Relaxed structures: amorphous Sn57Zn24In11Hf8 oxide

A learned potential made each cell by melting and quenching, and DFT then relaxed it at 0 K.

A cell of the glass, with its volume free (Hf3In4O63Sn21Zn9), relaxed in r2SCAN+rVV10:
100
Lattice="10.6438 0 0 0 10.6438 0 0 0 10.6438" pbc="T T T"
Sn 8.096 5.785 0.298
O 8.872 0.784 0.447
Zn 10.208 3.128 0.402
O 5.793 0.653 0.536
O 10.387 8.984 0.587
O 1.88 0.032 0.727
Sn 7.289 2.116 0.795
Zn 4.661 6.926 0.796
Zn 2.514 4.645 0.936
Sn 0.46 7.09 0.926
O 8.401 3.899 1.001
O 4.36 8.855 1.066
O 7.271 9.093 1.149
O 5.623 3.466 1.245
Zn 4.378 1.894 1.34
O 6.533 6.242 1.634
O 2.639 2.753 1.661
Zn 10.102 0.03 1.839
O 9.188 6.662 1.945
O 1.005 5.471 2.025
O 10.321 2.642 2.177
O 3.908 5.587 2.218
Sn 2.88 9.651 2.243
O 1.74 8.033 2.256
Zn 6.14 10.349 2.386
O 7.112 1.456 2.675
O 4.266 0.503 2.766
Sn 7.851 8.057 2.843
Sn 5.672 4.768 2.865
Sn 1.373 2.273 3.134
In 9.803 4.625 3.061
O 0.801 0.313 3.21
Zn 2.517 6.457 3.172
O 9.068 9.622 3.221
O 6.092 8.808 3.618
O 7.767 4.339 3.85
O 5.343 3.142 4.187
O 3.495 9.241 4.237
O 0.691 3.747 4.299
O 2.675 1.748 4.476
Sn 7.269 2.364 4.47
O 7.567 7.035 4.528
O 5.16 5.726 4.589
O 9.1 1.765 4.728
Sn 10.01 10.6 4.775
Sn 4.234 0.655 4.87
O 2.003 6.86 4.909
O 9.977 5.774 4.97
O 6.222 0.733 5.332
Hf 5.574 7.644 5.265
O 0.428 8.916 5.27
O 2.881 4.291 5.527
Sn 1.163 5.242 5.648
Hf 8.141 5.569 5.799
Sn 2.352 8.681 5.861
Sn 4.798 4.198 6.018
Zn 2.061 2.506 6.107
O 0.583 0.804 6.189
O 8.764 9.892 6.234
O 6.9 3.652 6.328
O 3.337 10.438 6.477
O 4.141 2.23 6.591
O 3.896 7.569 6.604
O 6.364 6.212 6.688
O 6.336 8.735 6.752
In 10.116 8.521 7.116
Sn 7.073 10.572 7.075
O 8.698 7.105 7.203
O 0.768 3.178 7.318
O 9.171 4.612 7.393
O 8.324 1.506 7.521
O 1.295 5.885 7.6
O 1.491 8.637 7.738
Sn 10.386 1.381 7.863
O 4.379 4.816 7.861
Sn 3.655 0.992 8.134
Sn 7.835 3.376 8.193
O 5.527 0.373 8.296
Sn 6.964 7.315 8.271
In 3.285 6.644 8.441
Sn 0.211 4.586 8.674
O 1.561 0.94 8.817
O 10.104 10.035 8.831
O 7.272 9.587 8.955
O 9.632 2.841 9.229
O 7.035 5.209 9.258
O 3.493 9.924 9.298
O 5.291 7.656 9.379
O 6.661 2.62 9.561
Sn 1.488 9.56 9.615
O 3.83 2.259 9.74
In 5.025 4.042 9.686
O 8.217 7.502 9.903
Hf 5.352 9.671 9.998
O 1.8 7.593 10.099
O 1.279 3.764 10.209
O 10.094 5.713 10.235
O 3.709 5.581 10.285
Sn 8.67 9.498 10.332
Zn 2.04 1.947 10.506

A cell of the glass, with its volume free (Hf3In4O63Sn21Zn9), relaxed in r2SCAN+rVV10:
100
Lattice="10.9016 0 0 0 10.9016 0 0 0 10.9016" pbc="T T T"
Sn 10.627 9.668 0.007
O 6.071 4.28 0.072
O 3.244 7.637 0.091
O 9.147 5.929 0.375
Hf 8.009 7.692 0.401
O 6.453 1.643 0.606
O 0.524 7.597 0.63
O 6.266 6.817 0.873
Sn 4.502 0.909 1.013
O 8.974 3.043 1.019
Sn 7.6 10.896 1.067
O 9.008 9.323 1.221
Zn 7.087 3.525 1.449
O 3.001 10.502 1.503
O 0.309 2.086 1.794
Sn 2.179 7.184 1.759
O 0.451 10.316 1.787
Zn 9.73 5.484 2.152
O 5.795 10.668 2.202
O 3.482 2.001 2.401
O 1.968 5.314 2.421
Sn 1.735 0.88 2.456
O 9.012 7.239 2.568
O 8.592 0.598 2.67
Sn 5.693 6.615 2.718
Sn 9.436 2.43 2.921
In 10.353 8.882 2.889
O 3.832 7.211 3.026
O 7.463 3.14 3.278
O 4.95 4.773 3.339
O 10.243 4.192 3.372
O 1.225 7.96 3.351
O 6.668 8.317 3.414
O 7.199 5.866 3.842
Sn 3.098 5.32 4.058
Sn 5.593 9.864 4.056
O 1.732 1.378 4.414
Zn 3.781 2.051 4.35
Sn 8.325 7.417 4.522
O 4.039 0.093 4.616
O 9.309 9.206 4.622
Zn 8.659 0.119 4.728
O 9.939 1.558 4.718
Sn 6.529 4.178 4.743
O 10.055 6.535 5.097
O 3.033 3.658 5.225
Zn 10.099 4.643 5.197
O 6.835 10.874 5.235
O 5.481 2.574 5.413
O 4.72 8.546 5.405
In 0.905 7.551 5.456
O 1.482 9.573 5.646
O 2.438 6.204 5.717
O 8.215 4.409 5.841
Sn 0.589 1.685 6.024
O 5.305 5.325 6.047
Sn 3.446 9.897 6.224
O 7.522 7.434 6.368
Zn 5.563 7.26 6.637
O 10.794 3.516 6.7
Sn 6.145 1.188 6.757
O 8.059 1.856 6.883
Sn 3.997 4.093 6.999
O 2.182 0.607 7.211
O 10.585 8.255 7.204
O 10.491 0.424 7.353
O 4.94 10.623 7.389
Sn 8.68 3.89 7.683
Sn 0.884 9.769 7.65
O 2.693 8.811 7.784
O 4.799 2.423 7.923
O 2.386 3.205 7.913
Sn 8.738 7.84 7.919
O 8.041 9.756 8.007
Zn 0.981 4.442 8.201
O 9.531 5.715 8.238
Sn 8.736 0.673 8.456
O 6.862 4.13 8.483
O 5.159 7.74 8.529
O 4.131 5.221 8.683
O 1.27 6.321 8.698
O 6.755 1.015 8.931
In 3.159 7.097 8.894
Hf 2.953 1.536 9
O 9.375 2.582 9.043
Zn 5.798 9.693 9.057
O 7.544 7.128 9.399
In 5.956 5.867 9.584
Sn 5.958 2.727 9.697
O 1.214 9.842 9.655
O 9.7 8.195 9.796
Sn 10.646 6.268 10.002
O 4.175 10.814 10.009
O 1.358 1.61 10.088
O 0.335 4.322 10.17
O 9.472 0.43 10.425
O 4.101 2.391 10.489
Hf 10.585 2.547 10.731
Zn 2.935 9.516 10.681
O 6.92 9.489 10.723

A cell of the glass, with its volume free (Hf3In4O63Sn21Zn9), relaxed in r2SCAN+rVV10:
100
Lattice="10.8798 0 0 0 10.8798 0 0 0 10.8798" pbc="T T T"
Sn 8.976 9.482 0.171
O 5.867 0.341 0.733
Hf 7.456 1.918 0.703
O 1.372 7.16 0.653
Sn 9.799 3.953 0.848
O 3.778 3.399 0.926
O 2.92 9.913 0.892
O 7.314 8.573 0.954
O 9.63 6.092 1.071
O 8.495 0.296 1.276
Sn 3.162 7.957 1.418
O 10.509 9.28 1.444
O 0.735 3.402 1.527
Sn 2.309 4.777 1.479
Sn 4.317 1.528 1.556
Zn 7.887 6.811 1.784
O 3.741 6.11 1.991
O 6.105 2.486 2.129
Sn 6.023 9.787 2.078
O 2.464 1.248 2.235
O 8.641 2.967 2.218
Sn 10.878 7.402 2.203
O 6.625 5.602 2.445
Zn 1.467 10.362 2.364
O 4.861 8.271 2.569
O 0.988 5.752 2.814
O 1.746 8.332 2.961
O 0.051 0.874 3.132
O 4.72 0.186 3.179
Hf 8.984 0.606 3.27
Sn 1.27 2.45 3.321
O 2.732 3.9 3.334
O 9.136 7.483 3.262
O 7.48 10.043 3.336
In 7.067 3.802 3.525
Sn 5.115 6.362 3.535
O 0.209 3.716 4.545
O 5.283 4.541 4.472
O 2.113 10.205 4.457
Sn 1.79 5.152 4.62
Sn 8.197 8.626 4.65
O 9.619 10.059 4.552
O 8.233 1.868 4.693
O 3.454 6.659 4.705
O 6.562 7.237 4.784
Sn 3.732 0.478 5.013
O 2.115 1.783 5.063
O 8.12 4.667 5.202
Sn 2.36 8.317 5.172
O 5.257 1.906 5.316
Zn 0.394 10.66 5.283
O 1.002 6.755 5.468
Zn 6.94 0.901 5.796
O 4.137 9.371 5.78
O 7.01 9.796 5.797
In 9.469 3.232 5.904
Sn 4.657 3.669 6.165
O 2.7 4.163 6.203
O 8.844 7.563 6.243
Sn 7.363 6.185 6.364
O 0.845 9.074 6.558
O 10.757 0.923 6.765
Zn 10.65 7.419 6.792
O 3.401 0.916 7.019
O 5.913 5.001 7.121
Hf 1.653 1.956 7.177
Sn 5.62 9.42 7.181
O 0.112 3.52 7.309
O 6.458 0.373 7.679
O 8.285 2.773 7.75
O 6.204 7.604 7.715
Zn 1.536 4.912 7.812
O 2.938 6.474 7.973
O 4.905 2.999 8.093
O 8.268 5.518 8.072
In 0.024 10.173 8.241
O 0.257 6.478 8.431
Zn 4.865 1.082 8.503
O 2.22 3.241 8.635
Zn 7.977 1.053 8.682
Sn 6.937 4.015 8.828
O 4.452 9.861 8.782
O 1.437 0.707 8.893
Zn 10.084 3.002 8.945
In 4.817 6.644 8.889
O 1.414 9.029 9.384
O 9.182 10.606 9.36
Sn 1.878 7.075 9.587
Sn 9.407 6.078 9.664
O 9.266 8.014 9.741
O 6.649 2.214 9.808
Sn 3.752 3.547 9.808
O 5.346 4.888 9.824
Sn 2.833 10.432 9.811
O 10.683 4.562 10.02
O 3.812 1.354 10.272
O 2.532 5.169 10.382
O 3.75 7.712 10.355
O 8.025 4.703 10.508
O 9.299 2.309 10.586

A cell of the glass, with its volume free (Hf3In4O63Sn21Zn9), relaxed in r2SCAN+rVV10:
100
Lattice="10.8967 0 0 0 10.8967 0 0 0 10.8967" pbc="T T T"
O 8.441 1.611 0.234
O 3.09 3.921 0.217
O 2.543 7.006 0.203
O 5.961 2.7 0.265
O 5.767 5.739 0.279
Zn 6.852 9.057 0.348
O 0.691 1.063 0.412
O 3.08 9.782 0.631
O 8.518 4.724 0.682
O 6.152 10.818 0.976
O 3.192 1.385 1.232
O 0.52 8.434 1.274
Zn 7.717 3.11 1.352
O 9.436 10.367 1.627
In 7.247 6.089 1.683
Sn 2.483 8.16 1.861
O 7.561 8.228 1.953
Sn 4.441 10.694 2.004
Zn 7.807 0.255 2.247
Zn 1.35 0.533 2.16
Zn 3.813 2.818 2.35
O 9.489 6.495 2.336
Sn 9.709 8.479 2.298
O 4.478 8.657 2.365
O 7.111 1.969 2.763
O 4.647 4.348 3.094
O 2.078 9.789 3.118
O 7.61 4.54 3.232
O 2.209 6.763 3.215
O 2.212 3.413 3.432
O 6.23 10.321 3.425
O 4.346 1.153 3.538
O 6.05 6.478 3.485
O 10.163 3.31 3.697
Sn 9.452 5.086 3.681
Sn 5.972 8.394 3.716
Sn 2.97 5.196 4.007
O 1.101 0.985 4.135
O 10.147 8.984 4.111
Hf 6.389 1.282 4.469
Sn 6.011 4.754 4.579
Sn 0.825 2.889 4.787
Sn 0.893 9.717 4.85
O 8.147 0.539 4.938
Zn 3.096 0.899 4.986
O 9.817 6.278 5.199
O 7.447 8.45 5.183
O 1.374 4.928 5.361
O 4.792 8.473 5.377
O 6.29 3.004 5.538
O 4.205 5.173 5.625
O 1.428 7.935 5.949
O 7.388 5.265 6.026
O 5.555 0.306 6.139
O 2.368 10.389 6.1
O 3.641 2.215 6.312
Sn 8.244 7.022 6.315
O 10.659 10.414 6.417
Zn 3.184 8.593 6.47
Sn 8.973 0.484 6.689
O 9.139 2.484 6.656
Sn 0.428 6.338 6.673
Sn 6.137 9.322 6.652
O 1.071 2.681 6.761
In 3.017 4.052 7.092
In 7.393 3.5 7.383
O 9.743 7.625 7.457
O 7.86 9.965 7.508
O 6.613 7.533 7.573
O 10.119 5.035 7.709
Hf 4.513 1.08 7.76
O 4.426 9.65 7.762
O 1.908 5.661 7.916
Sn 10.516 3.025 8.129
In 0.987 10.375 8.079
O 6.466 1.758 8.284
O 10.233 1.007 8.643
O 3.892 2.891 8.836
O 6.447 4.725 8.776
O 2.539 0.621 8.902
O 2.115 8.71 8.854
Zn 8.79 8.739 8.863
O 8.828 3.491 9.159
O 4.088 5.684 9.164
Sn 6.001 6.646 9.308
O 1.082 3.448 9.53
O 10.513 9.499 9.601
O 4.861 0.352 9.71
Sn 3.777 9.5 9.682
Sn 9.239 5.347 9.813
O 8.066 7.019 9.824
Hf 2.122 5.44 9.964
O 5.408 8.378 10.122
O 7.957 10.198 10.07
Sn 6.707 1.037 10.204
Sn 4.997 4.084 10.163
O 0.155 6.118 10.163
Zn 0.748 8.032 10.259
Sn 2.319 2.048 10.36
Sn 9.825 0.246 10.621

A cell of the glass, with its volume free (Hf3In4O62Sn21Zn8), relaxed in r2SCAN+rVV10:
98
Lattice="10.6886 0 0 0 10.6886 0 0 0 10.6886" pbc="T T T"
Hf 6.244 1.602 0.023
O 5.429 3.443 0.316
O 3.234 8.12 0.279
O 7.214 10.512 0.499
O 4.652 5.814 0.678
O 8.172 2.189 0.786
O 8.881 8.728 0.874
O 0.489 9.991 0.947
Sn 1.502 1.165 1.171
Zn 0.287 8.036 1.236
Sn 9.195 0.076 1.304
O 4.949 0.845 1.342
O 6.058 8.21 1.609
Sn 7.861 7.155 1.933
Sn 5.618 4.596 1.973
Sn 4.133 7.423 1.955
O 10.383 1.641 2.087
O 2.567 2.692 2.112
Sn 9.098 3.442 2.112
O 7.612 5.018 2.119
O 1.877 7.522 2.415
Zn 6.271 10.035 2.368
O 2.605 0.136 2.569
O 0.096 4.346 2.655
O 9.821 7.34 2.712
Sn 4.112 1.501 3.051
O 8.269 10.287 3.057
O 4.768 5.951 3.213
O 5.209 3.25 3.397
O 8.044 2.538 3.529
O 4.067 8.695 3.562
Sn 1.509 3.282 3.736
Sn 2.09 9.165 3.676
In 0.518 6.248 3.813
O 5.509 0.358 3.896
O 7.432 7.347 3.857
Zn 9.458 8.985 3.942
O 0.37 10.15 4.064
O 2.079 5.021 4.44
Zn 8.144 0.897 4.601
O 2.946 2.041 4.7
Zn 6.836 3.3 4.822
Zn 4.616 5.1 4.888
O 1.534 7.679 5.031
O 0.24 2.517 5.087
O 9.705 5.3 5.086
In 4.983 9.632 5.355
O 6.515 5.129 5.531
Hf 8.042 6.45 5.496
O 9.374 8.079 5.639
O 2.492 10.08 5.552
Hf 0.71 0.614 5.816
O 7.013 10.316 5.943
O 9.424 0.351 5.964
O 8.191 2.945 6.27
O 3.776 4.344 6.375
Zn 2.213 5.467 6.433
O 5.782 2.545 6.53
Sn 9.938 3.8 6.486
O 4.197 8.036 6.534
Sn 3.762 2.295 6.645
Sn 2.084 8.509 6.787
O 4.514 0.357 6.876
O 7.088 7.634 6.874
Sn 8.772 9.364 6.983
O 1.938 1.616 7.28
O 0.376 9.791 7.324
O 0.981 4.335 7.352
Sn 6.408 0.855 7.525
Zn 7.002 3.982 7.492
O 8.841 5.282 7.642
O 1.413 6.828 7.614
Sn 5.478 7.111 7.859
O 10.277 2.395 8.006
O 7.72 10.266 8.423
O 6.037 5.234 8.572
O 3.675 2.978 8.686
O 3.83 6.375 8.654
O 9.075 8.135 8.713
Sn 1.606 3.087 8.789
O 2.383 8.931 8.778
O 7.295 2.3 8.91
O 5.32 0.62 9.29
O 5.682 8.515 9.299
Sn 9.279 6.137 9.407
In 0.725 10.258 9.351
Sn 4.376 4.651 9.644
Sn 2.128 6.88 9.553
Sn 9.245 2.446 9.669
O 2.303 4.826 9.943
In 3.997 9.816 9.881
O 9.609 0.454 9.988
Sn 7.565 8.861 9.962
O 2.443 0.538 10.184
O 0.281 6.924 10.318
O 0.666 2.444 10.422
O 9.337 4.345 10.418
O 7.718 6.76 10.563

A cell of the glass, with its volume free (Hf3In4O63Sn21Zn9), relaxed in r2SCAN+rVV10:
100
Lattice="10.6747 0 0 0 10.6747 0 0 0 10.6747" pbc="T T T"
O 2.229 1.414 0.14
O 10.474 2.624 0.053
Hf 3.447 8.528 0.137
O 5.617 8.824 0.126
O 10.221 5.224 0.165
O 9.161 9.501 0.418
Sn 9.783 0.724 0.469
O 2.445 4.428 0.573
O 7.166 6.708 0.607
In 6.347 0.034 0.751
O 7.635 3.581 1.147
O 4.147 6.877 1.131
Sn 0.588 3.951 1.429
O 3.614 10.051 1.39
Sn 8.48 5.459 1.458
O 0.578 10.665 1.8
O 3.891 2.237 1.858
O 9.768 7 1.876
Sn 2.419 0.761 2.114
Hf 5.827 7.527 2.064
Zn 8.844 8.699 2.051
Zn 3.232 5.575 2.342
O 7.029 9.333 2.323
O 9.003 0.967 2.42
O 6.368 1.324 2.466
O 1.305 2.493 2.593
O 9.537 4.098 2.655
O 2.246 7.882 2.826
O 1.272 5.299 2.886
O 7.366 6.577 3.072
Hf 8.13 2.663 3.185
Sn 0.438 7.185 3.342
Sn 4.986 2.706 3.448
O 6.585 3.878 3.47
O 4.953 8.905 3.512
O 4.664 6.439 3.641
Sn 10.447 0.233 3.746
O 9.921 8.936 3.672
O 3.549 4.171 3.839
Sn 6.246 10.402 3.914
O 1.828 0.239 4.103
O 4.452 0.845 4.171
In 1.274 3.607 4.339
O 10.107 2.152 4.545
Sn 3.401 8.038 4.45
O 9.809 6.135 4.635
O 7.307 1.225 4.797
Sn 8.042 7.149 4.808
O 1.267 7.673 5.228
Sn 4.75 5.153 5.308
O 7.114 9.013 5.251
O 5.229 3.176 5.475
Sn 3.167 0.673 5.742
O 2.422 2.543 5.75
O 6.717 5.922 5.864
O 9.848 10.408 5.941
O 1.231 4.905 5.981
O 3.244 9.339 5.987
O 4.111 7.009 6.091
O 8.144 3.323 6.241
Zn 0.798 9.368 6.348
O 9.038 7.762 6.405
Sn 6.479 2.027 6.542
Sn 0.073 6.507 6.499
In 9.646 1.775 6.578
O 4.886 0.808 6.89
O 1.614 0.354 7.041
Zn 5.693 7.512 7.079
Sn 8.147 9.515 7.077
O 3.98 4.762 7.226
Sn 2.258 3.769 7.342
O 7.892 0.815 7.485
Sn 7.595 4.825 7.505
O 9.561 5.417 7.693
Zn 2.945 8.113 7.654
O 0.89 7.928 7.796
O 0.328 2.668 7.878
O 6.261 9.108 7.947
O 6.217 3.288 8.104
O 6.504 6.256 8.449
Zn 5.046 10.543 8.574
O 3.022 2.43 8.652
O 1.38 4.96 8.729
O 8.675 8.546 8.768
Sn 1.884 0.733 8.96
Zn 4.779 5.433 8.958
O 3.692 7.083 9.139
O 3.237 9.829 9.085
O 8.31 3.93 9.224
Sn 10.277 4.065 9.165
O 0.116 0.012 9.442
Zn 7.057 7.859 9.644
In 10.489 8.556 9.723
O 5.267 1.366 10.086
Sn 6.824 2.874 10.083
Zn 2.136 6.082 10.074
O 5.147 4.128 10.395
O 7.88 1.153 10.452
Sn 3.673 2.809 10.6
O 1.519 7.852 10.656
